Relaxed crystal structures

Pt3Sn2 (Ibam), relaxed in r2SCAN:
{"group": "Ibam", "cell": {"a": 6.563, "b": 10.775, "c": 5.37}, "sites": [["Pt", "4a", 0, 0, 0.25], ["Pt", "8j", 0.1433, 0.3976, 0], ["Sn", "8j", 0.2525, 0.1606, 0]]}

Pt3In2 (Pnma), relaxed in r2SCAN:
{"group": "Pnma", "cell": {"a": 7.542, "b": 5.634, "c": 8.668}, "sites": [["Pt", "8d", 0.2433, 0.0025, 0.1202], ["Pt", "4c", 0.9058, 0.25, 0.1283], ["In", "4c", 0.5556, 0.25, 0.0903], ["In", "4c", 0.5961, 0.25, 0.6457]]}

Pt3Pb2 (Pnma), relaxed in r2SCAN:
{"group": "Pnma", "cell": {"a": 7.885, "b": 5.646, "c": 9.05}, "sites": [["Pt", "8d", 0.2189, 0.0028, 0.117], ["Pt", "4c", 0.885, 0.25, 0.1468], ["Pb", "4c", 0.5472, 0.25, 0.0812], ["Pb", "4c", 0.5987, 0.25, 0.6437]]}

Pt3In2 (Pmma), relaxed in r2SCAN:
{"group": "Pmma", "cell": {"a": 5.6, "b": 4.292, "c": 7.698}, "sites": [["Pt", "2a", 0, 0, 0], ["Pt", "2d", 0, 0.5, 0.5], ["Pt", "2e", 0.25, 0, 0.6575], ["In", "2e", 0.25, 0, 0.3095], ["In", "2f", 0.25, 0.5, 0.8616]]}

Pt3In2 (Pnma), relaxed in r2SCAN:
{"group": "Pnma", "cell": {"a": 15.035, "b": 5.621, "c": 8.735}, "sites": [["Pt", "4a", 0, 0, 0], ["Pt", "4b", 0, 0, 0.5], ["Pt", "8d", 0.2536, -0.0021, 0.2589], ["Pt", "4c", 0.0786, 0.25, 0.7556], ["Pt", "4c", 0.3345, 0.25, 0.5062], ["In", "4c", 0.9029, 0.25, 0.716], ["In", "4c", 0.1586, 0.25, 0.4765], ["In", "4c", 0.1698, 0.25, 0.0283], ["In", "4c", 0.9257, 0.25, 0.2597]]}

Pt3In2 (Pnma), relaxed in r2SCAN:
{"group": "Pnma", "cell": {"a": 22.544, "b": 5.615, "c": 8.756}, "sites": [["Pt", "8d", 0.0831, 0.0003, 0.8796], ["Pt", "8d", 0.0836, -0.0005, 0.3809], ["Pt", "8d", 0.2512, -0.0027, 0.1398], ["Pt", "4c", 0.9719, 0.25, 0.879], ["Pt", "4c", 0.1383, 0.25, 0.6364], ["Pt", "4c", 0.3062, 0.25, 0.3857], ["In", "4c", 0.8542, 0.25, 0.8399], ["In", "4c", 0.0219, 0.25, 0.6039], ["In", "4c", 0.1888, 0.25, 0.3554], ["In", "4c", 0.8667, 0.25, 0.3795], ["In", "4c", 0.0315, 0.25, 0.1439], ["In", "4c", 0.1962, 0.25, 0.9103]]}
